Relaxed structures from a DFT study of gaseous TiCl2(NH2); name: amidodichlorotitanium

They can include metastable forms and fragments. An ion may have rearranged or come apart. Learned potentials proposed many of the starting structures.

The neutral form of TiCl2(NH2) (2 Cl, 2 H, 1 N and 1 Ti atoms, doublet), relaxed in ωB97X-D3(BJ):
6
pbc="F F F"
Ti -0.633 0.191 0.436
Cl -2.167 1.473 -0.526
Cl -0.713 -0.604 2.505
N 0.861 -0.261 -0.592
H 1.013 0.024 -1.552
H 1.639 -0.823 -0.271

The cation of TiCl2(NH2) (2 Cl, 2 H, 1 N and 1 Ti atoms, charge +1, singlet), relaxed in ωB97X-D3(BJ):
6
pbc="F F F"
Ti -0.82 -0.079 0.232
Cl -1.84 1.543 -0.667
Cl -0.815 -0.325 2.335
N 0.799 -0.359 -0.497
H 1.103 0.036 -1.386
H 1.573 -0.816 -0.017

The anion of TiCl2(NH2) (2 Cl, 2 H, 1 N and 1 Ti atoms, charge -1, triplet), relaxed in ωB97X-D3(BJ):
6
pbc="F F F"
Ti -0.668 0.192 0.465
Cl -2.093 1.896 -0.348
Cl -0.953 -1.027 2.473
N 0.918 -0.261 -0.642
H 0.958 -0.96 -1.374
H 1.838 0.16 -0.575
